Relaxed structures: TiRu3P2

Films of TiRu3P2 with (010) faces were cut to different thicknesses. Each has the bulk's composition, and bare surfaces. Indices refer to the conventional cell of the ordered crystal (Pmc21). The in-plane lattice was held at the bulk's, and all atoms relaxed.

TiRu3P2 (Pmc21), relaxed in PBEsol:
{"group": "Pmc2_1", "cell": {"a": 3.735, "b": 6.809, "c": 6.208}, "sites": [["P", "2a", 0, 0.3786, 0.2562], ["P", "2b", 0.5, 0.1318, 0.7141], ["Ru", "2a", 0, 0.3167, 0.6259], ["Ru", "2b", 0.5, 0.193, 0.3308], ["Ru", "2b", 0.5, 0.4075, 0.9468], ["Ti", "2a", 0, 0.0839, 0.0034]]}

The (010) surface of TiRu3P2 (Pmc21), 6.8 Å film, relaxed in r2SCAN:
12
Lattice="6.2883 0 0 0 3.7502 0 0 0 18.6642" pbc="T T F"
Ti 6.185 0 6.771
P 4.42 1.875 6.762
Ru 2.118 1.875 7.298
Ru 4.008 0 8.14
P 1.689 0 8.47
Ru 5.961 1.875 8.603
Ru 2.817 1.875 10.061
P 4.833 0 10.194
Ru 0.863 0 10.524
Ru 5.262 1.875 11.367
Ti 3.041 0 11.893
P 1.276 1.875 11.902

The (010) surface of TiRu3P2 (Pmc21), 6.8 Å film, relaxed in PBEsol:
12
Lattice="6.2073 0 0 0 3.7352 0 0 0 18.6642" pbc="T T F"
Ti 6.142 0 6.744
P 4.388 1.868 6.77
Ru 2.068 1.868 7.282
Ru 3.943 0 8.128
P 1.649 0 8.483
Ru 5.876 1.868 8.646
Ru 2.773 1.868 10.018
P 4.753 0 10.182
Ru 0.839 0 10.536
Ru 5.172 1.868 11.382
Ti 3.038 0 11.92
P 1.285 1.868 11.895

The (010) surface of TiRu3P2 (Pmc21), 13.6 Å film, relaxed in r2SCAN:
24
Lattice="6.2883 0 0 0 3.7502 0 0 0 25.4725" pbc="T T F"
P 4.438 1.875 6.736
Ti 6.251 0 6.803
Ru 2.089 1.875 7.293
Ru 4.017 0 8.095
P 1.765 0 8.525
Ru 5.916 1.875 8.619
Ru 2.828 1.875 9.981
P 4.724 0 10.194
Ru 0.772 0 10.519
Ru 5.222 1.875 11.452
P 1.315 1.875 11.811
Ti 3.135 0 12.183
Ti 6.279 0 13.29
P 4.459 1.875 13.662
Ru 2.078 1.875 14.02
Ru 3.916 0 14.954
P 1.58 0 15.278
Ru 5.972 1.875 15.491
P 4.909 0 16.948
Ru 2.771 1.875 16.854
Ru 0.873 0 17.378
Ru 5.233 1.875 18.18
Ti 3.107 0 18.67
P 1.294 1.875 18.736

The (010) surface of TiRu3P2 (Pmc21), 13.6 Å film, relaxed in PBEsol:
24
Lattice="6.2073 0 0 0 3.7352 0 0 0 25.4725" pbc="T T F"
P 4.407 1.868 6.749
Ti 6.198 0 6.774
Ru 2.049 1.868 7.284
Ru 3.959 0 8.09
P 1.719 0 8.529
Ru 5.839 1.868 8.656
Ru 2.798 1.868 9.964
P 4.638 0 10.195
Ru 0.758 0 10.531
Ru 5.156 1.868 11.45
P 1.308 1.868 11.819
Ti 3.096 0 12.19
Ti 6.2 0 13.282
P 4.411 1.868 13.653
Ru 2.052 1.868 14.022
Ru 3.862 0 14.941
P 1.534 0 15.278
Ru 5.901 1.868 15.509
Ru 2.735 1.868 16.817
P 4.822 0 16.943
Ru 0.856 0 17.383
Ru 5.153 1.868 18.188
Ti 3.095 0 18.698
P 1.303 1.868 18.724

The (010) surface of TiRu3P2 (Pmc21), 20.4 Å film, relaxed in r2SCAN:
36
Lattice="6.2883 0 0 0 3.7502 0 0 0 32.2808" pbc="T T F"
P 4.441 1.875 6.734
Ti 6.254 0 6.796
Ru 2.091 1.875 7.291
Ru 4.018 0 8.091
P 1.765 0 8.522
Ru 5.921 1.875 8.615
Ru 2.83 1.875 9.983
P 4.731 0 10.187
Ru 0.778 0 10.52
Ru 5.228 1.875 11.442
P 1.318 1.875 11.813
Ti 3.138 0 12.169
Ti 0.015 0 13.313
P 4.474 1.875 13.637
Ru 2.064 1.875 14.046
Ru 3.929 0 14.897
P 1.638 0 15.323
Ru 5.931 1.875 15.493
Ru 2.786 1.875 16.788
P 4.782 0 16.958
Ru 0.785 0 17.384
Ru 5.208 1.875 18.234
P 1.33 1.875 18.644
Ti 3.159 0 18.968
Ti 6.282 0 20.112
P 4.462 1.875 20.467
Ru 2.084 1.875 20.839
Ru 3.922 0 21.761
P 1.587 0 22.094
Ru 5.974 1.875 22.298
Ru 2.777 1.875 23.666
P 4.909 0 23.759
Ru 0.874 0 24.19
Ru 5.235 1.875 24.99
Ti 3.11 0 25.485
P 1.296 1.875 25.547

The (010) surface of TiRu3P2 (Pmc21), 20.4 Å film, relaxed in PBEsol:
36
Lattice="6.2073 0 0 0 3.7352 0 0 0 32.2808" pbc="T T F"
P 4.411 1.868 6.748
Ti 6.203 0 6.767
Ru 2.051 1.868 7.283
Ru 3.961 0 8.086
P 1.718 0 8.528
Ru 5.845 1.868 8.655
Ru 2.799 1.868 9.966
P 4.646 0 10.188
Ru 0.765 0 10.534
Ru 5.162 1.868 11.443
P 1.311 1.868 11.823
Ti 3.103 0 12.181
Ti 0.013 0 13.298
P 4.426 1.868 13.637
Ru 2.044 1.868 14.045
Ru 3.878 0 14.894
P 1.582 0 15.312
Ru 5.867 1.868 15.513
Ru 2.764 1.868 16.767
P 4.686 0 16.969
Ru 0.774 0 17.387
Ru 5.147 1.868 18.235
P 1.322 1.868 18.644
Ti 3.117 0 18.982
Ti 0 0 20.1
P 4.415 1.868 20.458
Ru 2.058 1.868 20.838
Ru 3.868 0 21.747
P 1.542 0 22.093
Ru 5.903 1.868 22.315
Ru 2.741 1.868 23.626
P 4.822 0 23.753
Ru 0.857 0 24.195
Ru 5.155 1.868 24.998
Ti 3.1 0 25.514
P 1.307 1.868 25.533
